Relaxed surfaces of S5Ga4O2Mg2Cl2 (P-3m1)

Miller indices refer to the conventional cell with roughly a = 3.5 Å, c = 52.0 Å. A slab's termination, or an adsorbate's site, needn't be the most stable one. Unless it was free, the lattice is the bulk crystal's, which may come from another functional.

A (0001) slab (4 Cl, 8 Ga, 4 Mg, 4 O and 10 S atoms), relaxed in r2SCAN+rVV10 with the first 23 atoms held:
30
Lattice="3.5292 0 0 -1.7646 3.0564 0 0 0 62.8622" pbc="T T F"
Cl 0 2.038 12.374
S 0 0 15.548
Ga 0 2.038 16.609
O 0 2.038 18.396
Mg 0 0 19.378
Cl 1.765 1.019 20.763
Cl 0 2.038 23.858
Mg 0 0 25.243
O 1.765 1.019 26.225
Ga 1.765 1.019 28.012
S 0 0 29.073
Cl 1.765 1.019 32.247
Mg 0 2.038 33.632
O 0 0 34.613
Ga 0 0 36.4
S 0 2.038 37.461
S 0 0 40.668
Ga 0 2.038 41.739
S 0 2.038 43.925
Ga 0 0 45.481
S 1.765 1.019 46.631
S 0 2.038 49.74
Ga 0 0 50.89
S 1.765 1.019 7.155
Ga 0 0 8.216
O 0 0 9.998
Mg 1.765 1.019 10.984
S 1.765 1.019 52.444
Ga 1.765 1.019 54.629
S 0 0 55.7

A (0001) slab (4 Cl, 8 Ga, 4 Mg, 4 O and 10 S atoms), relaxed in r2SCAN+rVV10:
30
Lattice="3.5292 0 0 -1.7646 3.0564 0 0 0 62.9737" pbc="T T F"
Cl 0 2.038 7.054
Mg 0 0 8.446
O 1.765 1.019 9.434
Ga 1.765 1.019 11.217
S 0 0 12.277
Cl 1.765 1.019 15.49
Mg 0 2.038 16.881
O 0 0 17.867
Ga 0 0 19.65
S 0 2.038 20.71
S 0 0 23.947
Ga 0 2.038 25.017
S 0 2.038 27.202
Ga 0 0 28.757
S 1.765 1.019 29.907
S 0 2.038 33.067
Ga 0 0 34.217
S 1.765 1.019 35.772
Ga 1.765 1.019 37.957
S 0 0 39.027
S 1.765 1.019 42.264
Ga 0 0 43.324
O 0 0 45.107
Mg 1.765 1.019 46.093
Cl 0 2.038 47.483
S 0 0 50.697
Ga 0 2.038 51.757
O 0 2.038 53.54
Mg 0 0 54.527
Cl 1.765 1.019 55.92

A (0001) slab (8 Cl, 16 Ga, 8 Mg, 8 O and 20 S atoms), relaxed in r2SCAN+rVV10 with the first 30 atoms held:
60
Lattice="3.5292 0 0 -1.7646 3.0564 0 0 0 114.7231" pbc="T T F"
S 0 2.038 33.041
Ga 0 0 34.192
S 1.765 1.019 35.747
Ga 1.765 1.019 37.933
S 0 0 39.004
S 1.765 1.019 42.211
Ga 0 0 43.272
O 0 0 45.059
Mg 1.765 1.019 46.04
Cl 0 2.038 47.425
S 0 0 50.599
Ga 0 2.038 51.66
O 0 2.038 53.447
Mg 0 0 54.429
Cl 1.765 1.019 55.814
Cl 0 2.038 58.909
Mg 0 0 60.294
O 1.765 1.019 61.276
Ga 1.765 1.019 63.063
S 0 0 64.124
Cl 1.765 1.019 67.298
Mg 0 2.038 68.683
O 0 0 69.664
Ga 0 0 71.451
S 0 2.038 72.512
S 0 0 75.719
Ga 0 2.038 76.79
S 0 2.038 78.976
Ga 0 0 80.532
S 1.765 1.019 81.682
Cl 0 2.038 7.054
Mg 0 0 8.446
O 1.765 1.019 9.434
Ga 1.765 1.019 11.217
S 0 0 12.277
Cl 1.765 1.019 15.49
Mg 0 2.038 16.881
O 0 0 17.867
Ga 0 0 19.65
S 0 2.038 20.71
S 0 0 23.947
Ga 0 2.038 25.017
S 0 2.038 27.202
Ga 0 0 28.757
S 1.765 1.019 29.907
S 0 2.038 84.816
Ga 0 0 85.967
S 1.765 1.019 87.521
Ga 1.765 1.019 89.706
S 0 0 90.777
S 1.765 1.019 94.014
Ga 0 0 95.073
O 0 0 96.856
Mg 1.765 1.019 97.843
Cl 0 2.038 99.233
S 0 0 102.446
Ga 0 2.038 103.506
O 0 2.038 105.289
Mg 0 0 106.277
Cl 1.765 1.019 107.669
